Relaxed surfaces of In3Zr8N4Mg2Na2 (P3m1)

Miller indices refer to the conventional cell with roughly a = 3.3 Å, c = 39.0 Å. A slab's termination, or an adsorbate's site, needn't be the most stable one. Unless it was free, the lattice is the bulk crystal's, which may come from another functional.

A (0001) slab (3 In, 2 Mg, 4 N, 2 Na and 8 Zr atoms), relaxed in r2SCAN with the first 15 atoms held:
19
Lattice="3.2965 0 0 -1.6482 2.8548 0 0 0 50.8291" pbc="T T F"
Zr 0 1.903 13.009
N 0 0 14.236
Zr 1.648 0.952 15.48
In 0 1.903 17.958
Zr 1.648 0.952 20.429
N 0 0 21.68
Zr 0 1.903 22.929
In 1.648 0.952 25.404
Zr 0 1.903 27.88
N 0 0 29.128
Zr 1.648 0.952 30.38
In 0 1.903 32.851
Zr 1.648 0.952 35.328
N 0 0 36.573
Zr 0 1.903 37.799
Na 0 0 7.53
Mg 1.648 0.952 10.444
Mg 1.648 0.952 40.364
Na 0 1.903 43.305

A (10-11) slab (12 In, 8 Mg, 16 N, 8 Na and 32 Zr atoms), relaxed in r2SCAN with the first 38 atoms held:
76
Lattice="3.2965 0 0 1.6482 39.1474 0 0 0 28.9721" pbc="T T F"
Zr 1.648 11.875 11.794
In 1.648 38.591 11.839
N 3.296 27.383 11.974
Zr 3.296 4.406 12.202
Na 1.648 17.39 12.197
N 3.296 34.808 12.517
Zr 3.296 9.341 12.563
Zr 1.648 26.091 12.834
Mg 3.296 14.365 12.93
N 1.648 3.089 13.06
In 1.648 31.026 13.194
N 1.648 10.513 13.603
Mg 3.296 23.462 13.596
Zr 1.648 35.984 13.557
Zr 3.296 1.774 13.918
Zr 3.296 28.486 13.963
In 3.296 6.732 14.281
Na 1.648 20.457 14.33
Zr 3.296 33.421 14.324
Zr 3.296 11.666 14.641
In 3.296 38.383 14.687
N 1.648 27.175 14.821
Zr 1.648 4.198 15.049
Na 3.296 17.182 15.045
Zr 1.648 9.133 15.41
N 1.648 34.599 15.364
Zr 3.296 25.882 15.681
Mg 1.648 14.156 15.778
N 3.296 2.88 15.907
In 3.296 30.817 16.042
Mg 1.648 23.253 16.443
Zr 3.296 35.776 16.404
N 3.296 10.305 16.45
Zr 1.648 1.565 16.765
Zr 1.648 28.277 16.81
In 1.648 6.524 17.128
Na 3.296 20.249 17.177
Zr 1.648 33.213 17.171
In 1.648 31.487 7.589
Zr 3.296 28.943 8.411
In 3.296 7.139 8.693
Zr 3.296 33.865 8.797
N 1.648 27.618 9.04
Zr 1.648 4.574 9.504
N 1.648 35.073 9.638
Zr 1.648 9.564 9.865
Zr 3.296 26.414 9.993
N 3.296 3.246 10.15
In 3.296 31.252 10.362
N 3.296 10.797 10.685
Zr 3.296 36.144 10.738
Mg 1.648 23.769 10.8
Zr 1.648 2.026 11.093
Na 3.296 20.786 11.128
Zr 1.648 28.736 11.141
In 1.648 6.942 11.443
Zr 1.648 33.608 11.506
Zr 1.648 11.478 17.491
In 1.648 38.172 17.519
N 3.296 27.049 17.731
Zr 3.296 3.941 17.877
Zr 3.296 8.938 18.212
Na 1.648 16.961 18.201
N 3.296 34.3 18.26
Zr 1.648 25.745 18.362
Mg 3.296 13.95 18.56
N 1.648 2.722 18.818
Zr 1.648 35.53 19.085
Mg 3.296 23.15 19.188
N 1.648 10.005 19.324
Zr 3.296 1.391 19.459
Zr 3.296 11.186 20.147
In 3.296 37.961 20.25
Na 1.648 20.174 20.414
Mg 1.648 13.606 21.255
Na 3.296 16.657 21.357

A (10-10) slab (12 In, 8 Mg, 16 N, 8 Na and 32 Zr atoms), relaxed in r2SCAN with the first 31 atoms held:
76
Lattice="3.2965 0 0 0 39.0432 0 0 0 28.3226" pbc="T T F"
N 0 3.723 12.258
N 0 11.167 12.258
Na 0 21.138 12.258
N 0 27.874 12.258
N 0 35.318 12.258
Zr 1.648 2.474 13.21
In 1.648 7.446 13.21
Zr 1.648 12.393 13.21
Na 1.648 17.924 13.21
Zr 1.648 26.647 13.21
In 1.648 31.595 13.21
Zr 1.648 36.567 13.21
In 0 -0.001 14.161
Zr 0 4.975 14.161
Zr 0 9.923 14.161
Mg 0 14.96 14.161
Mg 0 24.081 14.161
Zr 0 29.118 14.161
Zr 0 34.067 14.161
N 1.648 3.723 15.113
N 1.648 11.167 15.113
Na 1.648 21.138 15.113
N 1.648 27.874 15.113
N 1.648 35.318 15.113
Zr 0 2.474 16.065
In 0 7.446 16.065
Zr 0 12.393 16.065
Na 0 17.924 16.065
Zr 0 26.647 16.065
In 0 31.595 16.065
Zr 0 36.567 16.065
In 1.648 7.419 7.583
In 1.648 31.623 7.584
Zr 0 4.958 8.614
Zr 0 9.892 8.594
Zr 0 29.149 8.595
Zr 0 34.083 8.613
N 1.648 11.166 9.322
N 1.648 27.872 9.323
N 1.648 3.694 9.364
N 1.648 35.347 9.363
Na 0 17.564 10.027
Zr 0 2.536 10.374
In 0 7.437 10.368
Zr 0 12.298 10.362
Zr 0 26.742 10.362
In 0 31.604 10.368
Zr 0 36.504 10.374
In 1.648 -0.001 11.17
Zr 1.648 5 11.34
Zr 1.648 9.886 11.327
Zr 1.648 29.155 11.327
Zr 1.648 34.042 11.34
Mg 1.648 14.899 11.382
Mg 1.648 24.155 11.373
Mg 1.648 14.958 16.947
In 1.648 -0.001 16.994
Zr 1.648 4.927 16.998
Zr 1.648 9.93 16.977
Mg 1.648 24.072 16.965
Zr 1.648 29.105 16.983
Zr 1.648 34.116 16.999
N 0 3.781 18.025
N 0 11.076 18.011
N 0 27.961 18.01
N 0 35.262 18.026
Na 0 21.161 18.233
Zr 1.648 12.319 18.738
Zr 1.648 26.709 18.739
Zr 1.648 2.501 18.761
Zr 1.648 36.542 18.762
Na 1.648 17.913 19.424
Mg 0 14.818 19.643
In 0 0 19.749
Mg 0 24.222 19.784
Na 1.648 21.522 21.365

A (01-12) slab (12 In, 8 Mg, 16 N, 8 Na and 32 Zr atoms), relaxed in r2SCAN with the first 47 atoms held:
76
Lattice="3.2965 0 0 0 39.4585 0 0 0 30.4833" pbc="T T F"
Zr 0 37.559 11.76
N 1.648 28.82 12.077
In 1.648 0.688 12.344
Zr 1.648 13.227 12.434
In 0 32.64 12.48
N 0 4.51 12.747
Mg 0 15.904 13.004
In 1.648 8.331 13.15
Na 1.648 22.155 13.052
Zr 1.648 35.223 13.064
Zr 0 27.744 13.196
Zr 0 10.92 13.733
Zr 1.648 30.327 13.78
N 0 36.599 13.824
Zr 1.648 3.412 13.869
Zr 0 6.024 14.449
N 1.648 12.289 14.494
Na 0 19.112 14.458
Mg 1.648 25.342 14.509
Zr 1.648 37.972 14.585
N 0 29.233 14.902
In 0 1.101 15.169
Zr 0 13.64 15.258
In 1.648 33.053 15.305
N 1.648 4.923 15.571
Mg 1.648 16.317 15.829
Na 0 22.568 15.876
Zr 0 35.636 15.889
In 0 8.744 15.974
Zr 1.648 28.157 16.021
Zr 1.648 11.333 16.558
Zr 0 30.74 16.605
N 1.648 37.012 16.649
Zr 0 3.825 16.694
Zr 1.648 6.437 17.274
N 0 12.702 17.319
Na 1.648 19.525 17.283
Mg 0 25.755 17.334
Zr 0 38.386 17.41
N 1.648 29.646 17.726
In 1.648 1.514 17.994
Zr 1.648 14.053 18.083
In 0 33.466 18.13
N 0 5.336 18.396
Mg 0 16.73 18.654
Na 1.648 22.981 18.701
Zr 1.648 36.049 18.714
In 1.648 7.466 7.591
Zr 0 10.064 8.229
N 1.648 11.433 8.763
Zr 0 5.18 8.967
Zr 0 12.696 9.631
In 1.648 32.265 9.756
N 1.648 4.035 9.894
Mg 1.648 15.39 10.236
In 0 7.897 10.338
Zr 0 34.886 10.388
Zr 1.648 10.46 10.932
N 1.648 36.264 10.93
Zr 0 3.047 11.07
Zr 0 29.943 11.116
Na 1.648 18.596 11.265
Zr 1.648 5.632 11.651
N 0 11.851 11.685
Zr 0 28.546 18.844
Zr 1.648 4.226 19.349
Zr 1.648 31.14 19.381
N 0 37.344 19.544
Mg 1.648 26.14 20.109
Zr 1.648 38.722 20.083
Na 0 19.897 20.447
N 0 30.157 20.563
In 0 1.893 20.7
Zr 1.648 29.032 21.47
Na 0 23.502 21.858
Mg 0 26.744 22.758

A (01-11) slab (12 In, 8 Mg, 16 N, 8 Na and 32 Zr atoms), relaxed in r2SCAN with the first 45 atoms held:
76
Lattice="3.2965 0 0 -1.6482 39.1474 0 0 0 30.1359" pbc="T T F"
In 1.648 0.346 11.839
Zr 1.648 27.062 11.794
N 0 11.554 11.974
Zr 0 34.531 12.202
Na 1.648 18.362 12.43
N 0 4.13 12.517
Zr 0 29.596 12.563
Zr 1.648 12.846 12.834
Mg 0 24.572 12.93
N 1.648 35.849 13.06
In 1.648 7.912 13.194
Zr 1.648 2.953 13.557
Mg 0 15.475 13.596
N 1.648 28.424 13.603
Zr 0 37.164 13.918
Zr 0 10.451 13.963
Na 1.648 21.706 14.094
Zr 0 5.516 14.324
In 0 32.205 14.281
Zr 0 27.27 14.641
In 0 0.554 14.687
N 1.648 11.762 14.821
Zr 1.648 34.739 15.049
Na 0 18.57 15.278
N 1.648 4.338 15.364
Zr 1.648 29.804 15.41
Zr 0 13.054 15.681
Mg 1.648 24.78 15.778
N 0 36.057 15.907
In 0 8.12 16.042
Zr 0 3.162 16.404
Mg 1.648 15.683 16.443
N 0 28.632 16.45
Zr 1.648 10.66 16.81
Zr 1.648 37.372 16.765
Na 0 21.914 16.941
In 1.648 32.413 17.128
Zr 1.648 5.725 17.171
In 1.648 0.762 17.534
Zr 1.648 27.478 17.489
N 0 11.97 17.668
Zr 0 34.947 17.897
Na 1.648 18.778 18.125
N 0 4.546 18.211
Zr 0 30.012 18.258
In 1.648 7.461 7.591
Zr 0 10.009 8.412
In 0 31.798 8.694
Zr 0 5.078 8.796
N 1.648 11.337 9.044
Zr 1.648 34.363 9.503
N 1.648 3.868 9.636
Zr 1.648 29.372 9.867
Zr 0 12.54 9.994
N 0 35.69 10.149
In 0 7.691 10.363
Zr 0 2.797 10.736
N 0 28.137 10.688
Mg 1.648 15.186 10.824
Zr 1.648 10.206 11.138
Zr 1.648 36.91 11.093
In 1.648 31.995 11.445
Zr 1.648 5.33 11.504
Zr 1.648 13.231 18.341
Mg 0 24.969 18.574
N 1.648 36.18 18.818
Zr 1.648 3.369 19.082
Mg 0 15.807 19.235
N 1.648 28.933 19.346
Zr 0 37.515 19.456
Na 1.648 22.131 20.054
Zr 0 27.729 20.159
In 0 0.945 20.261
Na 0 18.923 21.351
Mg 1.648 25.313 21.372
Na 0 22.718 23.144

A (10-12) slab (12 In, 8 Mg, 16 N, 8 Na and 32 Zr atoms), relaxed in r2SCAN with the first 46 atoms held:
76
Lattice="3.2965 0 0 0 39.4585 0 0 0 30.4831" pbc="T T F"
Zr 0 1.071 11.761
N 1.648 9.81 12.077
In 1.648 37.943 12.344
Zr 1.648 25.403 12.434
In 0 5.99 12.48
N 0 34.12 12.747
Mg 0 22.726 13.004
Zr 1.648 3.407 13.064
In 1.648 30.299 13.15
Zr 0 10.886 13.196
Na 1.648 19.676 13.52
Zr 0 27.71 13.733
N 0 2.032 13.824
Zr 1.648 8.304 13.78
Zr 1.648 35.218 13.869
Na 0 16.358 13.996
Zr 0 32.606 14.449
Mg 1.648 13.287 14.509
N 1.648 26.341 14.494
Zr 1.648 0.658 14.585
N 0 9.397 14.902
In 0 37.53 15.169
In 1.648 5.577 15.305
Zr 0 24.99 15.258
N 1.648 33.707 15.571
Mg 1.648 22.313 15.829
Zr 0 2.994 15.889
Zr 1.648 10.473 16.021
In 0 29.886 15.974
Na 0 19.263 16.344
N 1.648 1.618 16.649
Zr 0 7.891 16.605
Zr 1.648 27.297 16.558
Zr 0 34.805 16.694
Na 1.648 15.945 16.821
Mg 0 12.874 17.334
N 0 25.928 17.319
Zr 1.648 32.193 17.274
Zr 0 0.245 17.41
N 1.648 8.984 17.726
In 1.648 37.117 17.994
In 0 5.164 18.13
Zr 1.648 24.577 18.083
N 0 33.294 18.396
Zr 1.648 2.581 18.714
Mg 0 21.9 18.653
In 1.648 31.167 7.591
Zr 0 28.57 8.23
N 1.648 27.204 8.764
Zr 0 33.453 8.967
Zr 0 25.941 9.634
In 1.648 6.364 9.756
N 1.648 34.596 9.894
Mg 1.648 23.243 10.224
In 0 30.737 10.339
Zr 0 3.744 10.388
Na 0 20.287 10.357
N 1.648 2.367 10.93
Zr 1.648 28.176 10.934
Zr 0 8.686 11.115
Zr 0 35.584 11.07
N 0 26.78 11.688
Zr 1.648 33 11.65
Zr 0 10.074 18.85
Zr 1.648 34.404 19.349
Zr 1.648 7.489 19.38
N 0 1.285 19.544
Na 1.648 18.876 19.666
Na 0 15.446 19.855
Mg 1.648 12.443 20.109
Zr 1.648 39.367 20.083
N 0 8.47 20.569
In 0 36.737 20.701
Zr 1.648 9.59 21.479
Mg 0 11.883 22.81
Na 1.648 14.873 22.941

A (01-13) slab (12 In, 8 Mg, 16 N, 8 Na and 32 Zr atoms), relaxed in r2SCAN with the first 47 atoms held:
76
Lattice="3.2965 0 0 -1.6482 39.9715 0 0 0 30.4056" pbc="T T F"
Zr 1.648 5.878 11.748
N 0 36.945 11.753
Zr 1.648 13.533 12.017
Na 1.648 22.482 12.002
Zr 1.648 30.685 12.151
Mg 0 16.243 12.397
Zr 1.648 38.369 12.414
In 1.648 1.019 12.814
N 0 4.86 12.945
In 1.648 8.7 13.077
Mg 1.648 25.764 13.231
N 0 29.673 13.348
Zr 0 11.323 13.476
In 1.648 33.512 13.48
Na 0 19.547 13.621
Zr 0 36.13 13.88
Zr 1.648 3.844 14.142
N 1.648 12.743 14.139
Zr 0 6.49 14.536
Zr 1.648 28.679 14.54
N 1.648 37.556 14.541
Zr 0 14.144 14.806
Na 0 23.094 14.791
Zr 0 31.297 14.94
Mg 1.648 16.855 15.185
Zr 0 38.98 15.203
In 0 1.63 15.602
N 1.648 5.472 15.734
In 0 9.312 15.866
Mg 0 26.376 16.019
N 1.648 30.285 16.136
Zr 1.648 11.935 16.264
In 0 34.124 16.268
Na 1.648 20.158 16.409
Zr 1.648 36.742 16.668
Zr 0 4.456 16.931
N 0 13.355 16.927
Zr 1.648 7.102 17.325
Zr 0 29.291 17.328
N 0 38.168 17.33
Zr 1.648 14.756 17.594
Na 1.648 23.705 17.579
Zr 1.648 31.908 17.729
Mg 0 17.467 17.974
Zr 1.648 39.592 17.992
In 1.648 2.242 18.391
N 0 6.083 18.522
In 1.648 7.437 7.594
Zr 0 10.077 8.047
N 1.648 11.481 8.483
Zr 0 5.242 9.116
Zr 0 12.801 9.257
Mg 1.648 15.536 9.673
N 1.648 4.165 10.123
In 0 8.059 10.3
Na 1.648 18.81 10.47
Zr 1.648 10.662 10.715
In 0 32.947 10.755
Zr 1.648 35.574 11.249
Zr 0 3.271 11.373
N 0 12.106 11.367
Mg 1.648 26.939 18.749
N 0 30.942 18.898
In 1.648 34.783 19.166
Zr 0 37.42 19.44
Na 0 20.714 19.549
Zr 1.648 5.047 19.552
Zr 1.648 29.888 20.112
N 1.648 38.757 20.197
Zr 0 32.511 20.492
Zr 1.648 0.187 20.642
Na 0 24.333 20.677
In 0 2.84 21.078
Mg 0 27.59 21.401
N 1.648 31.6 21.736
Zr 0 30.521 22.622

A (01-14) slab (12 In, 8 Mg, 16 N, 8 Na and 32 Zr atoms), relaxed in r2SCAN with the first 35 atoms held:
76
Lattice="3.2965 0 0 0 40.6789 0 0 0 28.7901" pbc="T T F"
Zr 1.648 6.11 11.847
Mg 0 16.495 11.784
N 0 29.959 11.812
Zr 0 36.437 11.901
Mg 1.648 26.051 11.964
N 1.648 37.905 12.463
Na 0 19.874 12.779
In 1.648 9.016 12.98
Zr 0 39.371 13.025
N 0 5.176 13.112
Zr 1.648 29.049 13.07
In 1.648 1.335 13.244
Zr 0 11.661 13.198
Zr 0 31.687 13.29
Na 0 23.494 13.703
N 1.648 13.122 13.762
Zr 0 14.566 14.331
Zr 1.648 4.245 14.376
In 0 34.599 14.421
Mg 1.648 17.296 14.524
Zr 0 6.912 14.587
N 1.648 30.76 14.552
Zr 1.648 37.238 14.641
Mg 0 26.852 14.704
N 0 38.706 15.203
Na 1.648 20.676 15.519
In 0 9.818 15.72
Zr 0 29.85 15.81
Zr 1.648 40.172 15.765
N 1.648 5.978 15.852
Zr 1.648 12.462 15.938
In 0 2.136 15.984
Zr 1.648 32.489 16.03
Na 1.648 24.295 16.443
N 0 13.924 16.502
In 1.648 7.407 7.568
Zr 0 10.063 7.865
N 1.648 11.491 8.21
Zr 0 12.86 8.898
In 0 33.022 9.044
Mg 1.648 15.607 9.123
Zr 0 5.325 9.226
Zr 1.648 35.691 9.299
N 0 37.121 9.636
Na 1.648 18.933 9.671
In 0 8.19 10.249
N 1.648 4.362 10.323
Zr 1.648 38.508 10.319
In 0 0.53 10.492
Zr 1.648 10.817 10.491
Na 1.648 22.736 10.599
Zr 1.648 30.913 10.697
N 0 12.296 11.047
Zr 0 3.466 11.576
Zr 1.648 13.762 11.602
In 1.648 33.798 11.706
Zr 1.648 15.303 16.894
Zr 0 5.006 17.124
Mg 0 18.015 17.241
Zr 1.648 7.668 17.307
N 0 31.606 17.265
In 1.648 35.451 17.267
Mg 1.648 27.598 17.385
Zr 0 38.094 17.359
N 1.648 39.473 18.012
Zr 0 0.224 18.374
Zr 1.648 30.636 18.541
N 0 6.858 18.6
Na 0 21.429 18.607
Zr 0 33.281 18.748
In 1.648 2.803 18.829
Na 0 25.129 19.494
Zr 1.648 5.826 19.573
Mg 0 28.428 19.984
N 1.648 32.454 20.047
Zr 0 31.438 21.004

A (10-13) slab (12 In, 8 Mg, 16 N, 8 Na and 32 Zr atoms), relaxed in r2SCAN with the first 38 atoms held:
76
Lattice="3.2965 0 0 1.6482 39.9715 0 0 0 28.9464" pbc="T T F"
Mg 1.648 12.369 11.772
N 3.296 8.461 11.889
In 1.648 4.622 12.021
Zr 3.296 26.811 12.017
Zr 3.296 2.004 12.421
N 1.648 25.391 12.68
Zr 1.648 34.291 12.683
N 1.648 0.578 13.082
Zr 1.648 9.455 13.081
Zr 3.296 31.644 13.077
Zr 3.296 23.989 13.346
Zr 3.296 6.838 13.481
Mg 1.648 21.279 13.726
Zr 1.648 39.126 13.744
Na 3.296 18.2 14.025
In 3.296 36.504 14.143
Na 1.648 14.857 14.266
N 1.648 32.663 14.275
In 3.296 28.823 14.407
Mg 3.296 11.758 14.56
N 1.648 7.849 14.677
In 3.296 4.01 14.809
Zr 1.648 26.199 14.805
Zr 1.648 1.393 15.209
N 3.296 24.78 15.468
Zr 3.296 33.679 15.472
Zr 3.296 8.843 15.869
Zr 1.648 31.033 15.866
N 1.648 39.938 15.871
Zr 1.648 23.378 16.135
Zr 1.648 6.226 16.269
Mg 3.296 20.667 16.515
Zr 3.296 38.514 16.533
Na 1.648 17.588 16.813
In 1.648 35.893 16.932
Na 3.296 14.245 17.054
N 3.296 32.051 17.063
In 1.648 28.211 17.195
Zr 3.296 32.88 7.776
In 3.297 29.926 8.711
N 1.648 33.965 8.676
In 3.296 5.214 9.328
Zr 1.648 27.388 9.349
Zr 1.648 2.564 9.768
N 3.297 25.987 9.797
Zr 3.296 34.864 9.914
N 3.296 1.165 10.218
Zr 1.648 32.231 10.285
Zr 1.648 24.672 10.574
Zr 1.648 7.433 10.841
Na 1.649 18.948 10.873
Na 3.296 15.364 11.04
Mg 3.297 21.955 11.01
Zr 3.296 39.794 10.975
In 1.648 37.157 11.241
N 3.297 33.285 11.499
In 1.648 29.455 11.592
Mg 1.648 11.183 17.275
N 3.296 7.197 17.443
Zr 3.297 25.563 17.559
In 1.648 3.352 17.714
Zr 3.296 0.717 17.981
Zr 1.648 33.069 18.105
N 1.648 24.222 18.332
Zr 1.648 8.253 18.646
N 3.296 39.347 18.736
Zr 3.296 22.851 18.769
Zr 3.296 5.628 19.039
Mg 1.648 20.168 19.217
Zr 1.648 37.945 19.182
In 3.296 35.287 19.621
Mg 3.296 10.575 19.95
Na 3.297 17.091 20.006
Na 1.648 13.605 20.221
N 1.648 6.545 20.277
Zr 3.296 7.634 21.16

A (01-15) slab (12 In, 8 Mg, 16 N, 8 Na and 32 Zr atoms), relaxed in r2SCAN with the first 36 atoms held:
76
Lattice="3.2965 0 0 -1.6482 41.5707 0 0 0 28.5419" pbc="T T F"
Zr 0 3.631 11.888
Zr 1.648 6.306 11.924
Na 0 20.102 11.946
Na 0 23.774 12.63
In 0 34.903 12.614
Zr 1.648 37.55 12.659
In 1.648 9.28 12.863
Zr 0 11.933 12.906
N 1.648 31.081 12.998
N 0 39.052 13.123
N 0 5.457 13.247
N 1.648 13.429 13.372
Mg 0 27.191 13.407
In 1.648 1.633 13.632
Zr 1.648 40.552 13.588
Zr 0 14.907 13.845
Mg 1.648 17.644 13.858
Zr 0 30.255 14.313
Zr 1.648 32.903 14.358
Zr 1.648 4.611 14.57
Zr 0 7.286 14.605
Na 1.648 21.082 14.627
Na 1.648 24.754 15.311
In 1.648 35.883 15.295
Zr 0 38.531 15.341
In 0 10.261 15.544
Zr 1.648 12.914 15.587
N 0 32.061 15.679
N 1.648 40.033 15.805
N 1.648 6.438 15.928
N 0 14.409 16.053
Mg 1.648 28.172 16.088
In 0 2.613 16.313
Zr 0 41.533 16.269
Zr 1.648 15.888 16.526
Mg 0 18.625 16.539
In 1.648 7.389 7.564
Zr 0 10.025 7.681
N 1.648 11.468 7.935
Zr 0 12.87 8.534
Mg 1.648 15.625 8.586
Na 1.648 18.968 8.891
Zr 1.648 2.703 9.282
Zr 0 5.284 9.269
Na 1.648 22.795 9.605
In 1.648 34.033 9.986
Zr 0 36.673 10.097
In 0 8.265 10.195
Zr 1.648 10.921 10.246
N 1.648 38.109 10.366
N 1.648 4.477 10.595
N 0 12.436 10.715
In 0 0.619 10.872
Mg 1.648 26.178 10.859
Zr 0 39.533 10.936
Zr 1.648 13.936 11.179
Mg 0 16.692 11.19
Zr 1.648 29.325 11.695
Zr 0 31.925 11.686
Zr 1.648 31.245 17.013
Zr 0 33.897 17.002
Zr 0 5.636 17.315
Zr 1.648 8.233 17.278
Na 0 22.073 17.689
Zr 1.648 39.543 17.988
In 0 36.934 18.067
N 0 7.489 18.226
Na 0 25.831 18.33
N 1.648 33.108 18.382
Mg 0 29.161 18.638
N 0 40.959 18.556
Zr 0 0.826 18.823
In 1.648 3.447 18.902
Zr 0 32.283 19.598
Zr 1.648 34.852 19.746
N 0 34.032 20.679

A (01-16) slab (12 In, 8 Mg, 16 N, 8 Na and 32 Zr atoms), relaxed in r2SCAN with the first 41 atoms held:
76
Lattice="3.2965 0 0 0 42.6354 0 0 0 29.5739" pbc="T T F"
Zr 1.648 6.467 12.102
Zr 0 3.795 12.235
Mg 0 27.404 12.269
Zr 0 12.145 12.729
In 1.648 9.495 12.852
Zr 1.648 33.164 12.86
Zr 0 30.519 12.981
N 1.648 13.667 13.1
Mg 1.648 17.905 13.319
N 0 5.703 13.476
Zr 0 15.172 13.479
Zr 0 38.843 13.486
In 1.648 36.197 13.607
Na 1.648 21.384 13.871
N 1.648 40.371 13.855
In 1.648 1.911 14.101
N 0 32.407 14.231
Zr 0 41.897 14.224
Na 1.648 25.092 14.323
Zr 0 7.614 14.717
Zr 1.648 4.942 14.85
Mg 1.648 28.551 14.883
Zr 1.648 13.292 15.343
In 0 10.642 15.467
Zr 0 34.311 15.474
Zr 1.648 31.666 15.595
N 0 14.814 15.714
Mg 0 19.052 15.934
N 1.648 6.85 16.091
Zr 1.648 16.319 16.093
Zr 1.648 39.99 16.1
In 0 37.344 16.222
Na 0 22.531 16.486
N 0 41.518 16.469
In 0 3.058 16.716
Zr 1.648 0.409 16.838
N 1.648 33.554 16.845
Na 0 26.239 16.937
Zr 1.648 8.761 17.331
Zr 0 6.089 17.464
Mg 0 29.698 17.498
Zr 0 9.891 7.635
In 1.648 7.257 7.681
N 1.648 11.342 7.798
Na 1.648 18.71 8.126
Mg 1.648 15.503 8.158
Zr 0 12.781 8.307
Zr 0 5.276 9.521
Zr 1.648 2.7 9.692
Zr 1.648 10.96 10.143
In 0 8.307 10.255
N 0 12.502 10.513
Mg 0 16.771 10.706
N 1.648 4.556 10.891
Zr 1.648 14.038 10.875
Na 0 20.154 11.024
In 0 35.163 11.038
Zr 1.648 37.806 10.984
N 0 39.257 11.162
In 0 0.724 11.411
Na 0 23.953 11.351
Zr 1.648 40.714 11.642
Zr 1.648 35.469 18.047
Zr 0 32.813 18.227
N 0 8.029 18.285
Zr 0 41.164 18.678
In 1.648 38.566 18.918
In 1.648 4.049 19.236
N 1.648 42.613 19.156
Zr 0 1.43 19.333
N 0 34.767 19.471
Na 1.648 27.617 19.857
Mg 1.648 30.868 20.015
Zr 1.648 34.021 20.741
Zr 0 36.598 20.723
N 1.648 35.838 21.704
